Relaxed crystal structures

Rb2K2RuO4 (C2/m), relaxed in r2SCAN:
{"group": "C2/m", "cell": {"a": 9.16, "b": 6.343, "c": 6.399, "beta": 103.91}, "sites": [["Rb", "4i", 0.1896, 0, 0.5839], ["K", "4i", 0.3722, 0, 0.1207], ["Ru", "2a", 0, 0, 0], ["O", "8j", 0.0981, 0.2106, 0.193]]}

RbKFe2O4 (I-4), relaxed in r2SCAN:
{"group": "I-4", "cell": {"a": 5.713, "c": 7.947}, "sites": [["Fe", "2a", 0, 0, 0], ["Fe", "2c", 0, 0.5, 0.25], ["K", "2b", 0, 0, 0.5], ["Rb", "2d", 0, 0.5, 0.75], ["O", "8g", 0.1134, 0.253, 0.1223]]}

RbKFe2S4 (C2), relaxed in r2SCAN:
{"group": "C2", "cell": {"a": 7.166, "b": 11.601, "c": 5.443, "beta": 112.54}, "sites": [["K", "2a", 0, 0.357, 0], ["Rb", "2b", 0, 0.6435, 0.5], ["Fe", "2a", 0, 0.9955, 0], ["Fe", "2b", 0, 0.0015, 0.5], ["S", "4c", 0.1892, 0.1058, 0.8508], ["S", "4c", 0.8068, 0.8928, 0.6473]]}

RbKCo2O4 (I-4), relaxed in r2SCAN:
{"group": "I-4", "cell": {"a": 5.849, "c": 7.148}, "sites": [["Co", "2a", 0, 0, 0], ["Co", "2c", 0, 0.5, 0.25], ["K", "2b", 0, 0, 0.5], ["Rb", "2d", 0, 0.5, 0.75], ["O", "8g", 0.1138, 0.2515, 0.1233]]}

RbKMn2As2 (P4mm), relaxed in r2SCAN:
{"group": "P4mm", "cell": {"a": 4.382, "c": 8.102}, "sites": [["Mn", "2c", 0.5, 0, 0], ["As", "1a", 0, 0, 0.1763], ["As", "1b", 0.5, 0.5, 0.8264], ["K", "1b", 0.5, 0.5, 0.3374], ["Rb", "1a", 0, 0, 0.6388]]}

RbKMn2P2 (P4mm), relaxed in r2SCAN:
{"group": "P4mm", "cell": {"a": 4.233, "c": 8.016}, "sites": [["Mn", "2c", 0.5, 0, 0], ["P", "1a", 0, 0, 0.1675], ["P", "1b", 0.5, 0.5, 0.8354], ["K", "1b", 0.5, 0.5, 0.336], ["Rb", "1a", 0, 0, 0.6388]]}

RbKMn2N2 (P4mm), relaxed in r2SCAN:
{"group": "P4mm", "cell": {"a": 3.9, "c": 10.331}, "sites": [["Mn", "2c", 0.5, 0, 0], ["N", "1a", 0, 0, -0.0048], ["N", "1b", 0.5, 0.5, 1.0036], ["K", "1b", 0.5, 0.5, 0.2865], ["Rb", "1a", 0, 0, 0.6998]]}

RbKFe2Se4 (C2), relaxed in r2SCAN:
{"group": "C2", "cell": {"a": 7.435, "b": 12.015, "c": 5.691, "beta": 112.95}, "sites": [["K", "2a", 0, 0.359, 0], ["Rb", "2b", 0, 0.6385, 0.5], ["Fe", "2a", 0, 0.9936, 0], ["Fe", "2b", 0, -0.0007, 0.5], ["Se", "4c", 0.1939, 0.1077, 0.8536], ["Se", "4c", 0.8018, 0.8869, 0.6443]]}

RbKFe2O4 (F-43m), relaxed in r2SCAN:
{"group": "F-43m", "cell": {"a": 8.412}, "sites": [["Fe", "4a", 0, 0, 0], ["Fe", "4c", 0.25, 0.25, 0.25], ["K", "4b", 0.5, 0.5, 0.5], ["Rb", "4d", 0.75, 0.75, 0.75], ["O", "16e", 0.125, 0.125, 0.125]]}

RbKFe2O4 (C2221), relaxed in r2SCAN:
{"group": "C222_1", "cell": {"a": 8.014, "b": 8.24, "c": 8.051}, "sites": [["Fe", "4a", 0.2932, 0, 0], ["Fe", "4b", 0, 0.7914, 0.25], ["K", "4a", 0.721, 0, 0], ["Rb", "4b", 0, 0.2241, 0.25], ["O", "8c", 0.1736, 0.9257, 0.1822], ["O", "8c", 0.5695, 0.1673, 0.4284]]}

RbKCr2Se2 (P4mm), relaxed in r2SCAN:
{"group": "P4mm", "cell": {"a": 4.405, "c": 8.048}, "sites": [["Cr", "2c", 0.5, 0, 0], ["Se", "1a", 0, 0, 0.1887], ["Se", "1b", 0.5, 0.5, 0.8155], ["K", "1b", 0.5, 0.5, 0.3314], ["Rb", "1a", 0, 0, 0.6452]]}

RbKFe2S4 (P-4m2), relaxed in r2SCAN:
{"group": "P-4m2", "cell": {"a": 3.735, "c": 13.311}, "sites": [["K", "1a", 0, 0, 0], ["Rb", "1c", 0.5, 0.5, 0.5], ["Fe", "2g", 0, 0.5, 0.2441], ["S", "2f", 0.5, 0.5, 0.1485], ["S", "2e", 0, 0, 0.3396]]}

RbKFe2O4 (P21), relaxed in r2SCAN:
{"group": "P2_1", "cell": {"a": 5.646, "b": 8.043, "c": 5.676, "beta": 90.41}, "sites": [["Rb", "2a", 0.2203, 0, 0.2879], ["K", "2a", 0.2776, 0.7607, 0.7859], ["Fe", "2a", 0.2201, 0.5054, 0.2336], ["Fe", "2a", 0.2819, 0.2576, 0.7317], ["O", "2a", 0.0667, 0.1039, 0.8447], ["O", "2a", 0.1554, 0.3409, 0.4515], ["O", "2a", 0.3442, 0.4212, 0.9544], ["O", "2a", 0.4329, 0.6599, 0.3534]]}
